Relaxed structures: CdGaSbSe

In CdGaSbSe, every Ga atom was replaced by Al or In. Each began in the structure of CdGaSbSe, and the atoms and the lattice relaxed within its symmetry.

CdInSbSe (R3m), held on the lattice of CdGaSbSe, relaxed in HSE06 (VASP):
{"group": "R3m", "cell": {"a": 4.335, "c": 21.348}, "sites": [["Cd", "3a", 0, 0, 0.9984], ["In", "3a", 0, 0, 0.505], ["Sb", "3a", 0, 0, 0.1255], ["Se", "3a", 0, 0, 0.6259]]}

CdInSbSe (R3m), held on the lattice of CdGaSbSe, relaxed in PBEsol (Quantum ESPRESSO):
{"group": "R3m", "cell": {"a": 4.301, "c": 21.157}, "sites": [["Cd", "3a", 0, 0, 0.9978], ["In", "3a", 0, 0, 0.5053], ["Sb", "3a", 0, 0, 0.1249], ["Se", "3a", 0, 0, 0.6267]]}

CdInSbSe (R3m), held on the lattice of CdGaSbSe, relaxed in r2SCAN (VASP):
{"group": "R3m", "cell": {"a": 4.33, "c": 21.343}, "sites": [["Cd", "3a", 0, 0, 0.0016], ["In", "3a", 0, 0, 0.495], ["Sb", "3a", 0, 0, 0.8747], ["Se", "3a", 0, 0, 0.374]]}
